Relaxed structures: I4/m Nb4N5(100) on Pmn21 Ag3PS4(100)

3 cells of Nb4N5(100) on 2 of Ag3PS4(100), with [010] along [010]; the film is strained by +1.2% and −0.2% in the plane and −0.1% along its normal. The learned potential PET-MAD placed the film on the substrate, for up to three pairs of terminations. DFT then relaxed up to 6 Å on each side of the interface, with the rest of the substrate held and the rest of the film rigid, and the same atoms of each slab alone.

The interface (36 Ag, 60 N, 48 Nb, 12 P and 48 S atoms), relaxed in r2SCAN+rVV10:
204
Lattice="0 6.8547 0 -12.9774 0 0 0 0 50.4" pbc="T T F"
S -10.672 4.721 7.16
S -4.183 4.721 7.16
Ag -10.339 2.482 7.774
Ag -3.85 2.482 7.774
S -7.72 5.432 8.492
S -1.231 5.432 8.492
P -9.741 5.496 8.782
P -3.252 5.496 8.782
S -10.592 0.536 9.04
S -4.103 0.536 9.04
Ag -6.692 0.552 9.46
Ag -0.203 0.552 9.46
Ag -9.43 2.122 10.623
Ag -2.941 2.122 10.623
S -10.29 4.559 10.564
S -3.801 4.559 10.564
Ag -12.839 4.883 10.733
Ag -6.35 4.883 10.733
S -6.99 2.406 11.047
S -0.501 2.406 11.047
P -12.811 1.339 12.701
S -10.771 1.321 12.701
P -6.322 1.339 12.701
S -4.282 1.321 12.701
Ag -9.754 5.852 12.701
Ag -3.265 5.852 12.701
S -7.188 6.331 12.701
S -0.699 6.331 12.701
S -6.957 2.363 14.376
S -0.468 2.363 14.376
Ag -12.64 4.81 14.388
Ag -6.152 4.81 14.388
Ag -9.396 2.045 14.793
Ag -2.907 2.045 14.793
S -10.201 4.492 14.804
S -3.712 4.492 14.804
S -10.432 0.523 16.48
S -3.943 0.523 16.48
Ag -6.51 1.003 16.48
Ag -0.021 1.003 16.48
P -9.566 5.516 16.48
S -7.527 5.534 16.48
P -3.078 5.516 16.48
S -1.038 5.534 16.48
Ag -9.396 2.045 18.166
Ag -2.907 2.045 18.166
S -10.201 4.492 18.155
S -3.712 4.492 18.155
S -6.957 2.363 18.583
S -0.468 2.363 18.583
Ag -12.64 4.81 18.571
Ag -6.152 4.81 18.571
P -12.811 1.339 20.258
S -10.771 1.321 20.258
P -6.322 1.339 20.258
S -4.282 1.321 20.258
Ag -9.754 5.852 20.258
Ag -3.265 5.852 20.258
S -7.188 6.331 20.258
S -0.699 6.331 20.258
S -6.957 2.363 21.933
S -0.468 2.363 21.933
Ag -12.64 4.81 21.945
Ag -6.152 4.81 21.945
Ag -9.396 2.045 22.35
Ag -2.907 2.045 22.35
S -10.201 4.492 22.362
S -3.712 4.492 22.362
Ag -6.391 0.84 23.894
Ag -12.948 0.868 23.944
S -10.375 0.487 24.021
S -7.497 5.431 24.119
S -1.056 5.419 24.131
P -9.556 5.456 24.053
P -3.108 5.505 24.088
S -3.813 0.605 24.195
Ag -8.934 2.098 25.356
S -10.197 4.355 25.666
S -3.933 4.599 25.764
S -0.88 2.112 26.04
Ag -12.675 4.397 26.124
S -6.609 2.034 26.245
Ag -6.704 4.546 26.427
Ag -3.492 2.097 26.503
S -10.841 1.109 27.199
P -12.814 1.161 27.515
Ag -3.148 6.289 27.675
S -7.842 6.149 27.946
S -0.512 6.094 27.899
P -6.564 1.001 28.128
Ag -10.45 5.553 28.113
Ag -4.973 4.466 28.568
Ag -10.56 3.039 28.859
S -8.145 2.128 29.273
S -3.862 2.174 29.253
S -0.314 2.153 29.295
N -10.604 6.828 30.379
Nb -8.448 6.719 30.498
N -6.23 6.728 30.522
N -1.898 6.688 30.488
Nb -4.004 6.753 30.535
Nb -12.767 6.715 30.555
N -12.744 4.787 31.04
N -8.355 4.792 31.039
N -4.064 4.802 31.008
Nb -10.534 4.813 31.182
Nb -6.222 4.823 31.376
Nb -1.919 4.798 31.401
Nb -4.035 2.755 31.565
N -10.528 2.682 31.796
N -6.196 2.721 31.788
N -1.877 2.697 31.828
Nb -8.373 2.902 31.793
Nb -12.638 2.927 31.852
Nb -10.509 0.566 32.421
Nb -6.14 0.718 32.407
Nb -1.991 0.695 32.434
N -12.709 0.767 32.423
N -8.361 0.762 32.405
N -4.068 0.734 32.492
N -10.537 5.511 33.157
N -6.202 5.511 33.193
N -1.911 5.498 33.207
N -4.051 3.348 33.801
N -12.708 3.389 33.829
N -8.366 3.376 33.82
Nb -10.523 3.569 33.804
Nb -1.942 3.441 33.942
Nb -6.156 3.451 33.927
N -10.541 1.449 34.524
N -6.238 1.433 34.548
Nb -12.628 1.337 34.632
Nb -8.444 1.335 34.633
N -1.854 1.423 34.553
Nb -4.044 1.348 34.671
Nb -10.525 6.213 35.139
Nb -6.188 6.212 35.109
Nb -1.918 6.214 35.119
N -12.715 6.13 35.246
N -8.352 6.127 35.239
N -4.053 6.115 35.234
Nb -12.698 4.023 35.877
Nb -8.372 4.023 35.877
Nb -4.047 4.023 35.877
N -10.535 4.176 35.965
N -6.21 4.176 35.965
N -1.884 4.176 35.965
N -12.698 2.072 36.598
N -8.373 2.072 36.598
N -4.047 2.072 36.598
N -10.536 6.822 37.232
N -6.21 6.822 37.232
N -1.884 6.822 37.232
Nb -12.698 0.12 37.32
Nb -8.373 0.12 37.32
Nb -4.047 0.12 37.32
N -12.698 4.865 37.921
N -8.373 4.865 37.921
N -4.047 4.865 37.921
Nb -10.536 4.779 38.076
Nb -6.21 4.779 38.076
Nb -1.884 4.779 38.076
N -10.536 2.713 38.568
N -6.21 2.713 38.568
N -1.884 2.713 38.568
Nb -12.698 2.784 38.57
Nb -8.372 2.784 38.57
Nb -4.046 2.784 38.57
Nb -10.533 0.733 39.241
Nb -6.207 0.733 39.241
Nb -1.881 0.733 39.241
N -12.698 0.77 39.383
N -8.372 0.77 39.383
N -4.046 0.77 39.383
N -10.535 5.529 40.039
N -6.209 5.529 40.039
N -1.883 5.529 40.039
N -12.695 3.414 40.727
N -8.369 3.414 40.727
N -4.043 3.414 40.727
Nb -10.533 3.457 40.677
Nb -6.207 3.457 40.677
Nb -1.881 3.457 40.677
N -10.533 1.395 41.369
N -6.207 1.395 41.369
N -1.881 1.395 41.369
Nb -12.695 1.365 41.728
Nb -8.369 1.365 41.728
Nb -4.043 1.365 41.728
Nb -10.533 6.171 41.831
Nb -6.207 6.171 41.831
Nb -1.882 6.171 41.831
N -12.693 6.218 42.264
N -8.367 6.218 42.264
N -4.041 6.218 42.264
Nb -12.696 4.134 42.573
Nb -8.37 4.134 42.573
Nb -4.045 4.134 42.573
N -10.533 4.28 42.68
N -6.208 4.28 42.68
N -1.882 4.28 42.68
N -12.692 2.311 43.295
N -8.367 2.311 43.295
N -4.041 2.311 43.295

The strained slab of I4/m Nb4N5(100) alone (60 N and 48 Nb atoms), relaxed in r2SCAN+rVV10:
108
Lattice="0 6.8547 0 -12.9774 0 0 0 0 25.92" pbc="T T F"
N -10.527 6.786 6.504
N -6.202 6.786 6.504
N -1.876 6.786 6.505
Nb -12.691 6.755 6.783
Nb -8.365 6.755 6.783
Nb -4.039 6.755 6.783
N -12.69 4.779 7.038
N -8.365 4.78 7.038
N -4.039 4.78 7.038
Nb -10.528 4.866 7.457
Nb -6.202 4.866 7.456
Nb -1.876 4.866 7.457
N -10.527 2.766 7.777
N -6.201 2.766 7.776
N -1.875 2.766 7.776
Nb -12.69 2.905 7.981
Nb -8.363 2.906 7.981
Nb -4.038 2.905 7.981
Nb -10.527 0.806 8.519
Nb -6.2 0.806 8.518
Nb -1.874 0.806 8.519
N -12.69 0.709 8.601
N -8.364 0.71 8.601
N -4.038 0.709 8.601
N -10.527 5.531 9.286
N -6.201 5.532 9.286
N -1.876 5.532 9.286
N -12.69 3.381 9.942
N -8.365 3.381 9.942
N -4.039 3.381 9.942
Nb -10.527 3.473 9.997
Nb -6.202 3.473 9.997
Nb -1.876 3.473 9.996
N -10.529 1.445 10.649
N -6.203 1.445 10.649
N -1.878 1.445 10.649
Nb -12.692 1.336 10.743
Nb -8.366 1.336 10.743
Nb -4.041 1.336 10.743
Nb -10.528 6.228 11.207
Nb -6.202 6.228 11.207
Nb -1.877 6.228 11.207
N -12.691 6.126 11.36
N -8.365 6.126 11.36
N -4.039 6.126 11.36
Nb -12.691 4.027 11.977
Nb -8.365 4.027 11.977
Nb -4.039 4.027 11.977
N -10.528 4.18 12.065
N -6.202 4.18 12.065
N -1.876 4.18 12.065
N -12.691 2.076 12.699
N -8.365 2.076 12.699
N -4.039 2.076 12.699
N -10.528 6.826 13.333
N -6.202 6.826 13.333
N -1.877 6.826 13.333
Nb -12.691 0.124 13.421
Nb -8.365 0.124 13.421
Nb -4.039 0.124 13.421
N -12.691 4.869 14.022
N -8.365 4.869 14.022
N -4.04 4.869 14.022
Nb -10.528 4.783 14.176
Nb -6.202 4.783 14.176
Nb -1.877 4.783 14.176
N -10.529 2.717 14.669
N -6.203 2.717 14.669
N -1.877 2.717 14.669
Nb -12.691 2.788 14.671
Nb -8.365 2.788 14.671
Nb -4.039 2.788 14.671
Nb -10.526 0.737 15.341
Nb -6.2 0.737 15.341
Nb -1.874 0.737 15.341
N -12.691 0.774 15.483
N -8.365 0.774 15.483
N -4.039 0.774 15.483
N -10.527 5.533 16.14
N -6.202 5.533 16.14
N -1.876 5.533 16.14
N -12.688 3.418 16.827
N -8.362 3.418 16.827
N -4.036 3.418 16.827
Nb -10.525 3.461 16.777
Nb -6.199 3.461 16.777
Nb -1.874 3.461 16.777
N -10.526 1.399 17.469
N -6.2 1.399 17.469
N -1.874 1.399 17.469
Nb -12.688 1.369 17.828
Nb -8.362 1.369 17.828
Nb -4.036 1.369 17.828
Nb -10.526 6.176 17.931
Nb -6.2 6.176 17.931
Nb -1.874 6.176 17.931
N -12.685 6.223 18.364
N -8.36 6.223 18.364
N -4.034 6.223 18.364
Nb -12.689 4.138 18.673
Nb -8.363 4.138 18.673
Nb -4.037 4.138 18.673
N -10.526 4.285 18.78
N -6.2 4.285 18.78
N -1.874 4.285 18.78
N -12.685 2.315 19.395
N -8.359 2.315 19.395
N -4.034 2.315 19.395

The interface (36 Ag, 60 N, 48 Nb, 12 P and 48 S atoms), relaxed in r2SCAN+rVV10:
204
Lattice="0 6.8547 0 -12.9774 0 0 0 0 50.4" pbc="T T F"
S -10.672 4.721 7.139
S -4.183 4.721 7.139
Ag -10.339 2.482 7.753
Ag -3.85 2.482 7.753
S -7.72 5.432 8.471
S -1.231 5.432 8.471
P -9.741 5.496 8.761
P -3.252 5.496 8.761
S -10.592 0.536 9.02
S -4.103 0.536 9.02
Ag -6.692 0.552 9.439
Ag -0.203 0.552 9.439
S -10.29 4.559 10.543
S -3.801 4.559 10.543
Ag -9.43 2.122 10.603
Ag -2.941 2.122 10.603
Ag -12.839 4.883 10.712
Ag -6.35 4.883 10.712
S -6.99 2.406 11.027
S -0.501 2.406 11.027
P -12.811 1.339 12.68
S -10.771 1.321 12.68
P -6.322 1.339 12.68
S -4.282 1.321 12.68
Ag -9.754 5.852 12.68
Ag -3.265 5.852 12.68
S -7.188 6.331 12.68
S -0.699 6.331 12.68
S -6.957 2.363 14.355
S -0.468 2.363 14.355
Ag -12.64 4.81 14.367
Ag -6.152 4.81 14.367
Ag -9.396 2.045 14.772
Ag -2.907 2.045 14.772
S -10.201 4.492 14.784
S -3.712 4.492 14.784
S -10.432 0.523 16.459
S -3.943 0.523 16.459
Ag -6.51 1.003 16.459
Ag -0.021 1.003 16.459
P -9.566 5.516 16.459
S -7.527 5.534 16.459
P -3.078 5.516 16.459
S -1.038 5.534 16.459
Ag -9.396 2.045 18.146
Ag -2.907 2.045 18.146
S -10.201 4.492 18.134
S -3.712 4.492 18.134
S -6.957 2.363 18.562
S -0.468 2.363 18.562
Ag -12.64 4.81 18.551
Ag -6.152 4.81 18.551
P -12.811 1.339 20.238
S -10.771 1.321 20.238
P -6.322 1.339 20.238
S -4.282 1.321 20.238
Ag -9.754 5.852 20.238
Ag -3.265 5.852 20.238
S -7.188 6.331 20.238
S -0.699 6.331 20.238
S -6.957 2.363 21.913
S -0.468 2.363 21.913
Ag -12.64 4.81 21.924
Ag -6.152 4.81 21.924
Ag -9.396 2.045 22.329
Ag -2.907 2.045 22.329
S -10.201 4.492 22.341
S -3.712 4.492 22.341
Ag -12.732 0.626 23.676
Ag -6.529 0.81 23.865
S -7.518 5.391 24.034
P -3.014 5.439 24.041
S -3.929 0.473 24.104
S -10.242 0.567 24.142
P -9.578 5.466 24.08
S -0.99 5.361 24.169
Ag -2.693 2.224 25.302
S -0.264 2.183 25.708
S -3.708 4.454 25.713
S -6.928 2.444 25.773
S -10.281 4.544 25.781
Ag -6.113 4.957 26.146
Ag -9.798 2.072 26.257
Ag -12.723 4.762 26.775
Ag -3.974 0.216 26.939
P -0.26 1.259 27.531
P -6.8 1.797 27.675
S -1.598 6.476 27.69
S -11.334 0.571 27.826
S -7.073 6.558 27.782
Ag -9.462 5.069 28.31
S -4.807 2.231 28.365
S -8.338 2.733 28.669
S -0.891 2.719 28.808
Ag -4.618 4.661 28.775
Ag -11.556 3.725 29.215
N -4.485 6.28 30.218
N -8.831 6.375 30.32
Nb -11.11 6.353 30.359
Nb -6.794 6.37 30.399
Nb -2.257 6.372 30.376
N -0.167 6.353 30.356
N -11.015 1.522 30.834
N -6.654 1.304 31.004
N -2.392 1.292 31.005
Nb -4.535 1.661 31.008
Nb -8.973 1.688 31.058
Nb -0.122 1.716 31.107
N -4.523 3.538 31.531
N -8.831 3.575 31.614
N -0.204 3.605 31.627
Nb -4.519 5.356 32.244
Nb -8.851 5.385 32.297
Nb -0.2 5.408 32.341
N -11.011 5.627 32.268
N -6.69 5.582 32.281
N -2.364 5.588 32.266
N -4.523 0.7 32.938
N -0.25 0.736 33.007
N -8.816 0.751 32.956
Nb -11.031 0.875 33.039
Nb -6.643 0.812 33.142
Nb -2.41 0.809 33.145
Nb -8.89 2.825 33.592
Nb -4.536 2.814 33.557
Nb -0.157 2.821 33.597
N -11.009 2.894 33.776
N -6.704 2.856 33.759
N -2.359 2.853 33.762
Nb -6.676 4.953 34.34
N -8.857 4.876 34.426
N -4.527 4.861 34.403
N -0.203 4.873 34.444
Nb -11.014 5.03 34.368
Nb -2.379 4.951 34.35
N -11.015 0.125 35.09
N -6.677 0.091 35.1
N -2.382 0.09 35.105
N -8.854 2.209 35.722
N -4.529 2.209 35.722
N -0.203 2.209 35.722
Nb -11.017 2.056 35.81
Nb -6.691 2.056 35.81
Nb -2.365 2.056 35.81
N -11.017 4.165 36.411
N -6.691 4.165 36.411
N -2.366 4.165 36.411
Nb -8.854 4.252 36.566
Nb -4.529 4.252 36.566
Nb -0.203 4.252 36.566
Nb -11.017 6.239 37.041
Nb -6.691 6.239 37.041
Nb -2.365 6.239 37.041
N -8.854 6.325 37.196
N -4.528 6.325 37.196
N -0.203 6.325 37.196
Nb -8.854 1.58 37.797
Nb -4.528 1.58 37.797
Nb -0.203 1.58 37.797
N -11.017 1.427 37.885
N -6.691 1.427 37.885
N -2.365 1.427 37.885
N -8.857 3.527 38.5
N -4.532 3.527 38.5
N -0.206 3.527 38.5
Nb -8.855 5.479 39.244
Nb -4.53 5.479 39.244
Nb -0.204 5.479 39.244
N -11.017 5.6 39.22
N -6.691 5.6 39.22
N -2.365 5.6 39.22
N -8.853 0.739 39.818
N -4.527 0.739 39.818
N -0.202 0.739 39.818
Nb -11.014 0.808 39.908
Nb -6.688 0.808 39.908
Nb -2.363 0.808 39.908
Nb -8.852 2.778 40.483
Nb -4.527 2.778 40.483
Nb -0.201 2.778 40.483
N -11.017 2.9 40.598
N -6.691 2.9 40.598
N -2.365 2.9 40.598
N -8.854 4.902 41.318
N -4.528 4.902 41.318
N -0.202 4.902 41.318
Nb -11.018 5.172 41.384
Nb -6.692 5.172 41.384
Nb -2.366 5.172 41.384
N -11.017 0.14 41.977
N -6.691 0.14 41.977
N -2.365 0.14 41.977
Nb -11.021 2.116 42.446
Nb -6.695 2.116 42.446
Nb -2.369 2.116 42.446
N -8.855 2.197 42.642
N -4.529 2.197 42.642
N -0.203 2.197 42.642
Nb -8.851 4.101 43.11
Nb -4.525 4.101 43.11
Nb -0.199 4.101 43.11
N -11.018 4.149 43.322
N -6.692 4.149 43.322
N -2.366 4.149 43.322

The strained slab of I4/m Nb4N5(100) alone (60 N and 48 Nb atoms), relaxed in r2SCAN+rVV10:
108
Lattice="0 6.8547 0 -12.9774 0 0 0 0 26.88" pbc="T T F"
N -8.838 6.275 6.873
N -4.512 6.275 6.873
N -0.186 6.275 6.873
Nb -11.001 6.303 7.095
Nb -6.675 6.303 7.095
Nb -2.349 6.303 7.095
N -11.001 1.371 7.544
N -6.675 1.371 7.544
N -2.349 1.371 7.544
Nb -8.838 1.444 7.756
Nb -4.512 1.444 7.756
Nb -0.186 1.444 7.756
N -8.838 3.429 8.193
N -4.512 3.429 8.193
N -0.186 3.429 8.193
Nb -8.837 5.212 8.895
Nb -4.511 5.212 8.895
Nb -0.186 5.212 8.895
N -11 5.554 8.912
N -6.675 5.554 8.912
N -2.349 5.554 8.912
N -8.838 0.636 9.645
N -4.512 0.636 9.645
N -0.186 0.636 9.645
Nb -11.001 0.804 9.752
Nb -6.675 0.804 9.752
Nb -2.349 0.804 9.752
Nb -8.838 2.758 10.221
Nb -4.513 2.758 10.221
Nb -0.187 2.758 10.221
N -11.001 2.809 10.41
N -6.675 2.809 10.41
N -2.35 2.809 10.41
N -8.838 4.813 11.045
N -4.512 4.813 11.045
N -0.186 4.813 11.045
Nb -11.001 4.908 10.985
Nb -6.675 4.908 10.985
Nb -2.349 4.908 10.985
N -11 0.045 11.737
N -6.675 0.045 11.737
N -2.349 0.045 11.737
Nb -11.001 1.998 12.447
Nb -6.675 1.998 12.447
Nb -2.349 1.998 12.447
N -8.838 2.151 12.359
N -4.512 2.151 12.359
N -0.186 2.151 12.359
N -11.001 4.108 13.048
N -6.675 4.108 13.048
N -2.349 4.108 13.048
Nb -8.838 4.194 13.202
Nb -4.512 4.194 13.202
Nb -0.186 4.194 13.202
Nb -11 6.181 13.678
Nb -6.675 6.181 13.678
Nb -2.349 6.181 13.678
N -8.838 6.267 13.833
N -4.512 6.267 13.833
N -0.186 6.267 13.833
Nb -8.838 1.522 14.434
Nb -4.512 1.522 14.434
Nb -0.186 1.522 14.434
N -11 1.369 14.522
N -6.675 1.369 14.522
N -2.349 1.369 14.522
N -8.841 3.47 15.137
N -4.515 3.47 15.137
N -0.189 3.47 15.137
Nb -8.839 5.421 15.881
Nb -4.513 5.421 15.881
Nb -0.187 5.421 15.881
N -11 5.542 15.857
N -6.674 5.542 15.857
N -2.348 5.542 15.857
N -8.837 0.681 16.455
N -4.511 0.681 16.455
N -0.185 0.681 16.455
Nb -10.998 0.75 16.545
Nb -6.672 0.75 16.545
Nb -2.346 0.75 16.545
Nb -8.836 2.72 17.12
Nb -4.51 2.72 17.12
Nb -0.184 2.72 17.12
N -11 2.842 17.235
N -6.675 2.842 17.235
N -2.349 2.842 17.235
N -8.837 4.845 17.955
N -4.511 4.845 17.955
N -0.185 4.845 17.955
Nb -11.001 5.114 18.021
Nb -6.675 5.114 18.021
Nb -2.349 5.114 18.021
N -11 0.082 18.614
N -6.675 0.082 18.614
N -2.349 0.082 18.614
Nb -11.004 2.058 19.083
Nb -6.679 2.058 19.083
Nb -2.353 2.058 19.083
N -8.838 2.139 19.278
N -4.513 2.139 19.278
N -0.187 2.139 19.278
Nb -8.834 4.043 19.747
Nb -4.508 4.043 19.747
Nb -0.183 4.043 19.747
N -11.001 4.091 19.959
N -6.675 4.091 19.959
N -2.349 4.091 19.959

The interface (36 Ag, 60 N, 48 Nb, 12 P and 48 S atoms), relaxed in r2SCAN+rVV10:
204
Lattice="0 6.8547 0 -12.9774 0 0 0 0 50.4" pbc="T T F"
S -10.672 4.721 7.104
S -4.183 4.721 7.104
Ag -10.339 2.482 7.718
Ag -3.85 2.482 7.718
S -7.72 5.432 8.436
S -1.231 5.432 8.436
P -9.741 5.496 8.726
P -3.252 5.496 8.726
S -10.592 0.536 8.985
S -4.103 0.536 8.985
Ag -6.692 0.552 9.404
Ag -0.203 0.552 9.404
S -10.29 4.559 10.508
S -3.801 4.559 10.508
Ag -9.43 2.122 10.567
Ag -2.941 2.122 10.567
Ag -12.839 4.883 10.677
Ag -6.35 4.883 10.677
S -6.99 2.406 10.992
S -0.501 2.406 10.992
P -12.811 1.339 12.645
S -10.771 1.321 12.645
P -6.322 1.339 12.645
S -4.282 1.321 12.645
Ag -9.754 5.852 12.645
Ag -3.265 5.852 12.645
S -7.188 6.331 12.645
S -0.699 6.331 12.645
S -6.957 2.363 14.32
S -0.468 2.363 14.32
Ag -12.64 4.81 14.332
Ag -6.152 4.81 14.332
Ag -9.396 2.045 14.737
Ag -2.907 2.045 14.737
S -10.201 4.492 14.749
S -3.712 4.492 14.749
S -10.432 0.523 16.424
S -3.943 0.523 16.424
Ag -6.51 1.003 16.424
Ag -0.021 1.003 16.424
P -9.566 5.516 16.424
S -7.527 5.534 16.424
P -3.078 5.516 16.424
S -1.038 5.534 16.424
Ag -9.396 2.045 18.11
Ag -2.907 2.045 18.11
S -10.201 4.492 18.099
S -3.712 4.492 18.099
S -6.957 2.363 18.527
S -0.468 2.363 18.527
Ag -12.64 4.81 18.516
Ag -6.152 4.81 18.516
P -12.811 1.339 20.202
S -10.771 1.321 20.202
P -6.322 1.339 20.202
S -4.282 1.321 20.202
Ag -9.754 5.852 20.202
Ag -3.265 5.852 20.202
S -7.188 6.331 20.202
S -0.699 6.331 20.202
S -6.957 2.363 21.877
S -0.468 2.363 21.877
Ag -12.64 4.81 21.889
Ag -6.152 4.81 21.889
Ag -9.396 2.045 22.294
Ag -2.907 2.045 22.294
S -10.201 4.492 22.306
S -3.712 4.492 22.306
Ag -12.861 0.806 23.791
S -1.046 5.471 23.929
S -7.472 5.565 23.928
S -10.355 0.533 24.031
S -3.967 0.563 24.049
P -9.51 5.512 23.996
P -3.074 5.533 23.983
Ag -6.637 1.084 24.067
Ag -2.776 2.239 25.424
Ag -9.26 2.059 25.682
S -0.297 2.451 25.688
S -10.032 4.52 25.748
S -3.712 4.614 25.726
S -6.713 2.743 25.949
Ag -12.434 4.887 26.065
Ag -6.085 5.334 26.23
Ag -3.527 6.816 27.23
S -0.938 6.434 27.277
S -7.67 0.002 27.43
P -12.899 1.377 27.41
S -10.912 1.269 27.743
P -6.736 1.814 27.778
Ag -10.159 5.62 28.221
S -4.823 1.621 28.541
S -0.912 2.352 28.908
Ag -12.921 4.653 28.883
S -7.916 2.986 28.995
Ag -6.9 5.233 29.096
N -9.714 5.616 30.397
N -5.233 5.634 30.435
N -0.981 5.703 30.499
N -7.508 0.724 31.022
Nb -5.232 0.701 31.015
N -11.811 0.808 31.008
N -3.104 0.837 31.018
Nb -9.726 0.709 31.135
Nb -0.939 0.751 31.108
N -9.665 2.707 31.597
N -5.306 2.696 31.62
N -1.008 2.746 31.743
Nb -7.459 2.665 31.794
Nb -11.814 2.708 31.939
Nb -3.161 2.699 31.956
Nb -9.649 4.721 32.018
Nb -5.318 4.726 32.044
Nb -0.985 4.766 32.093
N -7.481 4.785 32.346
N -11.805 4.81 32.4
N -3.15 4.792 32.38
Nb -11.828 6.847 33.026
N -9.619 6.776 32.977
N -5.313 6.769 33.026
Nb -3.217 6.819 32.988
Nb -7.381 6.851 32.961
N -1.019 6.784 33.056
N -7.47 2.028 33.687
N -11.794 2.048 33.758
N -3.174 2.04 33.76
Nb -7.479 4.037 34.45
N -9.635 4.188 34.35
N -5.319 4.189 34.37
N -0.99 4.195 34.387
Nb -11.798 4.101 34.508
Nb -3.155 4.128 34.515
N -7.498 6.097 35.098
N -3.146 6.119 35.122
N -11.787 6.11 35.151
Nb -9.634 6.188 35.186
Nb -5.356 6.19 35.216
Nb -0.945 6.2 35.203
Nb -7.461 1.329 35.642
Nb -11.809 1.313 35.674
Nb -3.163 1.304 35.671
N -9.64 1.412 35.841
N -5.315 1.412 35.841
N -0.989 1.412 35.841
Nb -9.64 3.521 36.442
Nb -5.314 3.521 36.442
Nb -0.989 3.521 36.442
N -11.803 3.369 36.53
N -7.477 3.369 36.53
N -3.152 3.369 36.53
N -9.64 5.473 37.163
N -5.315 5.473 37.163
N -0.989 5.473 37.163
N -11.803 0.723 37.797
N -7.478 0.723 37.797
N -3.152 0.723 37.797
Nb -9.64 0.57 37.885
Nb -5.315 0.57 37.885
Nb -0.989 0.57 37.885
N -9.639 2.705 38.477
N -5.313 2.705 38.477
N -0.988 2.705 38.477
Nb -11.8 2.781 38.611
Nb -7.474 2.781 38.611
Nb -3.148 2.781 38.611
N -11.803 4.822 39.17
Nb -9.64 4.765 39.157
N -7.477 4.822 39.17
Nb -5.314 4.765 39.157
N -3.151 4.822 39.17
Nb -0.989 4.765 39.157
Nb -11.8 6.828 39.823
Nb -7.474 6.828 39.823
Nb -3.148 6.828 39.823
N -9.637 0.019 39.933
N -5.311 0.019 39.933
N -0.985 0.019 39.933
N -11.801 2.062 40.572
N -7.475 2.062 40.572
N -3.149 2.062 40.572
Nb -11.799 4.146 41.289
N -9.634 4.09 41.295
Nb -7.473 4.146 41.289
N -5.308 4.09 41.295
Nb -3.147 4.146 41.289
N -0.982 4.09 41.295
Nb -9.636 6.292 41.816
Nb -5.31 6.292 41.816
Nb -0.985 6.292 41.816
N -11.799 6.172 42.032
N -7.473 6.172 42.032
N -3.147 6.172 42.032
Nb -11.799 1.406 42.378
Nb -7.473 1.406 42.378
Nb -3.147 1.406 42.378
N -9.634 1.33 42.715
N -5.308 1.33 42.715
N -0.982 1.33 42.715
Nb -9.633 3.258 43.108
Nb -5.307 3.258 43.108
Nb -0.982 3.258 43.108
N -11.798 3.307 43.334
N -7.473 3.307 43.334
N -3.147 3.307 43.334

The strained slab of I4/m Nb4N5(100) alone (60 N and 48 Nb atoms), relaxed in r2SCAN+rVV10:
108
Lattice="0 6.8547 0 -12.9774 0 0 0 0 25.92" pbc="T T F"
N -9.632 5.755 6.513
N -5.306 5.755 6.513
N -0.98 5.755 6.513
N -11.794 0.887 7.059
N -7.469 0.887 7.059
N -3.143 0.887 7.059
Nb -9.631 0.748 7.196
Nb -5.305 0.748 7.196
Nb -0.98 0.748 7.196
N -9.632 2.787 7.618
N -5.306 2.787 7.618
N -0.98 2.787 7.618
Nb -11.794 2.755 7.982
Nb -7.469 2.755 7.982
Nb -3.143 2.755 7.982
Nb -9.632 4.814 8.07
Nb -5.306 4.814 8.07
Nb -0.98 4.814 8.07
N -11.794 4.846 8.43
N -7.469 4.846 8.43
N -3.143 4.846 8.43
Nb -11.794 0.011 9.052
Nb -7.468 0.011 9.052
Nb -3.142 0.011 9.052
N -9.632 6.84 9.081
N -5.306 6.84 9.081
N -0.98 6.84 9.081
N -11.795 2.099 9.792
N -7.469 2.099 9.792
N -3.143 2.099 9.792
N -9.632 4.254 10.429
N -5.306 4.254 10.428
N -0.98 4.254 10.429
Nb -11.794 4.161 10.559
Nb -7.468 4.161 10.559
Nb -3.143 4.161 10.559
N -11.795 6.172 11.186
N -7.469 6.172 11.186
N -3.143 6.172 11.186
Nb -9.633 6.25 11.269
Nb -5.307 6.25 11.269
Nb -0.981 6.25 11.269
Nb -11.794 1.377 11.725
Nb -7.468 1.377 11.725
Nb -3.143 1.377 11.725
N -9.632 1.472 11.902
N -5.306 1.472 11.902
N -0.981 1.472 11.902
Nb -9.632 3.582 12.503
Nb -5.306 3.582 12.503
Nb -0.98 3.582 12.503
N -11.795 3.429 12.591
N -7.469 3.429 12.591
N -3.143 3.429 12.591
N -9.632 5.534 13.224
N -5.306 5.534 13.224
N -0.981 5.534 13.224
Nb -9.632 0.63 13.946
Nb -5.306 0.63 13.946
Nb -0.981 0.63 13.946
N -11.795 0.784 13.858
N -7.469 0.784 13.858
N -3.143 0.784 13.858
N -9.631 2.765 14.538
N -5.305 2.765 14.538
N -0.979 2.765 14.538
Nb -11.792 2.841 14.672
Nb -7.466 2.841 14.672
Nb -3.14 2.841 14.672
Nb -9.632 4.825 15.217
Nb -5.306 4.825 15.217
Nb -0.98 4.825 15.217
N -11.795 4.882 15.23
N -7.469 4.882 15.23
N -3.143 4.882 15.23
Nb -11.791 0.034 15.884
Nb -7.466 0.034 15.884
Nb -3.14 0.034 15.884
N -9.628 0.079 15.993
N -5.303 0.079 15.993
N -0.977 0.079 15.993
N -11.792 2.122 16.632
N -7.467 2.122 16.632
N -3.141 2.122 16.632
Nb -11.79 4.206 17.35
Nb -7.464 4.206 17.35
Nb -3.139 4.206 17.35
N -9.626 4.151 17.355
N -5.3 4.151 17.355
N -0.974 4.151 17.355
Nb -9.628 6.353 17.876
Nb -5.302 6.353 17.876
Nb -0.976 6.353 17.876
N -11.79 6.233 18.092
N -7.464 6.233 18.092
N -3.139 6.233 18.092
Nb -11.79 1.466 18.439
Nb -7.464 1.466 18.439
Nb -3.139 1.466 18.439
N -9.626 1.39 18.776
N -5.3 1.39 18.776
N -0.974 1.39 18.776
Nb -9.625 3.318 19.168
Nb -5.299 3.318 19.168
Nb -0.973 3.318 19.168
N -11.79 3.367 19.395
N -7.464 3.367 19.395
N -3.139 3.367 19.395
